Relaxed point defects in Ti5Fe3 (Im-3m)

Each is one defect in a periodic cell, named by the atoms that it adds and removes. Nearby atoms may have rearranged, and its site needn't be the most stable one. Unless it was free, the lattice is the bulk crystal's, which may come from another functional.

One Ti vacancy (Fe24Ti39, net moment 5.2 μB), relaxed in r2SCAN:
63
Lattice="6.1557 6.1557 -6.1557 6.1557 6.1557 6.1557 6.1557 -6.1557 6.1557" pbc="T T T"
Ti 4.704 4.704 -4.704
Ti 3.078 3.078 -3.078
Fe 6.156 3.098 -3.098
Fe 6.156 6.156 -3.033
Ti 4.619 4.619 -1.561
Ti 7.692 4.619 -1.561
Ti 7.692 7.692 -1.561
Ti 1.452 1.452 -1.452
Ti 4.595 1.536 -1.536
Ti 7.717 1.536 -1.536
Fe 3.122 0 0
Ti 6.156 0 0
Fe 9.189 0 0
Fe 3.058 3.058 0
Fe 6.156 3.078 0
Fe 9.253 3.058 0
Ti 6.156 6.156 0
Fe 9.234 6.156 0
Fe 9.253 9.253 0
Ti 1.452 -1.452 1.452
Ti 4.595 -1.536 1.536
Ti 7.717 -1.536 1.536
Ti 1.452 1.452 1.452
Ti 4.595 1.536 1.536
Ti 7.717 1.536 1.536
Ti 10.859 1.452 1.452
Ti 10.775 4.595 1.536
Ti 10.775 7.717 1.536
Ti 4.619 4.619 1.561
Ti 7.692 4.619 1.561
Ti 7.692 7.692 1.561
Fe 6.156 6.156 3.033
Ti 3.078 -3.078 3.078
Fe 6.156 -3.098 3.098
Fe 3.058 0 3.058
Fe 6.156 0 3.078
Fe 9.253 0 3.058
Ti 3.078 3.078 3.078
Fe 6.156 3.098 3.098
Ti 9.234 3.078 3.078
Fe 12.311 3.058 3.058
Fe 9.214 6.156 3.098
Fe 12.311 6.156 3.078
Ti 4.619 -1.561 4.619
Ti 7.692 -1.561 4.619
Ti 10.775 1.536 4.595
Ti 4.619 1.561 4.619
Ti 7.692 1.561 4.619
Ti 10.751 4.619 4.619
Ti 13.872 4.619 4.619
Ti 4.704 -4.704 4.704
Ti 4.704 4.704 4.704
Ti 7.608 4.704 4.704
Fe 6.156 -3.033 6.156
Ti 6.156 0 6.156
Fe 9.234 0 6.156
Fe 6.156 3.033 6.156
Fe 9.214 3.098 6.156
Fe 12.311 3.078 6.156
Ti 7.692 -1.561 7.692
Ti 10.775 1.536 7.717
Ti 7.692 1.561 7.692
Fe 9.253 0 9.253

One Fe vacancy (Fe23Ti40, net moment 10.1 μB), relaxed in r2SCAN:
63
Lattice="6.1557 6.1557 -6.1557 6.1557 6.1557 6.1557 6.1557 -6.1557 6.1557" pbc="T T T"
Ti 7.693 4.621 -4.613
Ti 3.078 3.078 -3.078
Fe 6.156 3.078 -3.078
Fe 6.156 6.113 -3.078
Fe 9.221 6.165 -3.078
Ti 10.774 1.543 -1.534
Ti 7.693 4.621 -1.543
Ti 10.774 4.613 -1.534
Ti 10.768 7.684 -1.528
Fe 3.078 0 0
Fe 9.234 0 0
Ti 12.311 0.015 0.015
Fe 6.156 3.078 -0.002
Fe 9.247 3.078 0.009
Ti 12.311 6.141 0.015
Fe 9.234 6.156 0
Fe 12.311 9.234 0.002
Ti 10.774 -1.534 1.543
Ti 4.612 1.528 1.528
Ti 7.699 1.528 1.528
Ti 7.699 4.628 1.528
Ti 10.774 7.69 1.543
Ti 13.849 7.69 1.543
Ti 10.812 1.57 1.57
Ti 13.811 1.57 1.57
Ti 10.812 4.585 1.57
Ti 13.811 4.585 1.57
Ti 3.078 -3.078 3.078
Fe 6.156 -3.078 3.078
Fe 6.156 -0.002 3.078
Fe 9.247 0.009 3.078
Ti 3.141 3.078 3.078
Fe 6.156 3.078 3.078
Ti 9.17 3.078 3.078
Fe 9.247 6.147 3.078
Fe 15.376 6.147 3.078
Fe 12.311 6.198 3.078
Ti 7.693 -4.613 4.621
Ti 7.693 -1.543 4.621
Ti 10.774 -1.534 4.613
Ti 7.699 1.528 4.628
Ti 10.812 1.57 4.585
Ti 13.811 1.57 4.585
Ti 7.699 4.628 4.628
Ti 10.812 4.585 4.585
Ti 13.811 4.585 4.585
Ti 16.924 4.628 4.628
Ti 10.774 7.69 4.613
Ti 13.849 7.69 4.613
Fe 6.156 -3.078 6.113
Ti 12.311 0.015 6.141
Fe 9.247 3.078 6.147
Fe 15.376 3.078 6.147
Ti 12.311 6.141 6.141
Fe 9.221 -3.078 6.165
Fe 9.234 0 6.156
Fe 12.311 3.078 6.198
Ti 10.768 -1.528 7.684
Ti 10.774 1.543 7.69
Ti 13.849 1.543 7.69
Ti 10.774 4.613 7.69
Ti 13.849 4.613 7.69
Fe 12.311 0.002 9.234
